Relaxed crystal structures

Ba3MoO6 (P21/c), relaxed in HSE06:
{"group": "P2_1/c", "cell": {"a": 6.106, "b": 6.284, "c": 10.587, "beta": 124.49}, "sites": [["Ba", "2a", 0, 0, 0], ["Ba", "4e", 0.2588, 0.0405, 0.747], ["Mo", "2d", 0.5, 0, 0.5], ["O", "4e", 0.2021, 0.0402, 0.2921], ["O", "4e", 0.2886, 0.6736, 0.0403], ["O", "4e", 0.392, 0.2524, 0.0591]]}

Mo3Zn2N (P4132), relaxed in HSE06:
{"group": "P4_132", "cell": {"a": 6.751}, "sites": [["Mo", "12d", 0.125, 0.2067, 0.4567], ["Zn", "8c", 0.0699, 0.0699, 0.0699], ["N", "4a", 0.375, 0.375, 0.375]]}

TiMoN2 (Pmmn), relaxed in HSE06:
{"group": "Pmmn", "origin": 2, "cell": {"a": 2.852, "b": 5.372, "c": 4.94}, "sites": [["Ti", "2a", 0.25, 0.25, 0.0784], ["Mo", "2b", 0.25, 0.75, 0.4119], ["N", "4e", 0.25, 0.4993, 0.7503]]}

TiMoN2 (P63/mmc), relaxed in HSE06:
{"group": "P6_3/mmc", "cell": {"a": 2.902, "c": 10.47}, "sites": [["Ti", "2a", 0, 0, 0], ["Mo", "2d", "1/3", "2/3", 0.75], ["N", "4f", "1/3", "2/3", 0.1218]]}

TiMoN2 (P-6m2), relaxed in HSE06:
{"group": "P-6m2", "cell": {"a": 2.853, "c": 5.402}, "sites": [["Ti", "1c", "1/3", "2/3", 0], ["Mo", "1f", "2/3", "1/3", 0.5], ["N", "2g", 0, 0, 0.2558]]}

Ca3MoO6 (P21/c), relaxed in HSE06:
{"group": "P2_1/c", "cell": {"a": 5.515, "b": 5.799, "c": 9.712, "beta": 124.74}, "sites": [["Ca", "2a", 0, 0, 0], ["Ca", "4e", 0.2594, 0.0579, 0.7429], ["Mo", "2d", 0.5, 0, 0.5], ["O", "4e", 0.1627, 0.0541, 0.2768], ["O", "4e", 0.2685, 0.6753, 0.0496], ["O", "4e", 0.4047, 0.2273, 0.0719]]}

Ag3Mo3O9(AsO4) (P-1), relaxed in HSE06:
{"group": "P-1", "cell": {"a": 8.09, "b": 8.359, "c": 9.815, "alpha": 114.08, "beta": 96.17, "gamma": 105.94}, "sites": [["Ag", "2i", 0.0745, 0.3411, 0.0569], ["Ag", "2i", 0.255, 0.5284, 0.54], ["Ag", "2i", 0.3673, 0.64, 0.9111], ["Mo", "2i", 0.101, 0.9427, 0.7303], ["Mo", "2i", 0.3164, 0.0833, 0.2575], ["Mo", "2i", 0.4788, 0.2078, 0.6436], ["As", "2i", 0.068, 0.7267, 0.3394], ["O", "2i", 0.024, 0.263, 0.5136], ["O", "2i", 0.0585, 0.4556, 0.8278], ["O", "2i", 0.0957, 0.9263, 0.3234], ["O", "2i", 0.1325, 0.1821, 0.257], ["O", "2i", 0.176, 0.1286, 0.9118], ["O", "2i", 0.1981, 0.794, 0.7455], ["O", "2i", 0.2622, 0.895, 0.0826], ["O", "2i", 0.2636, 0.6938, 0.3773], ["O", "2i", 0.2568, 0.0641, 0.6392], ["O", "2i", 0.4107, 0.3115, 0.5367], ["O", "2i", 0.4455, 0.005, 0.3757], ["O", "2i", 0.4617, 0.6338, 0.1668], ["O", "2i", 0.4749, 0.2556, 0.2421]]}

Ag3Mo3O9(AsO4) (R-3m), relaxed in HSE06:
{"group": "R-3m", "cell": {"a": 11.884, "c": 17.533}, "sites": [["Ag", "18h", 0.1393, 0.8607, 0.1891], ["Mo", "18f", 0.2774, 0, 0], ["As", "6c", 0, 0, 0.1012], ["O", "6c", 0, 0, 0.1949], ["O", "18h", 0.0787, 0.9213, 0.0678], ["O", "18h", 0.1548, 0.8452, 0.9526], ["O", "36i", 0.0033, 0.2798, 0.4045]]}
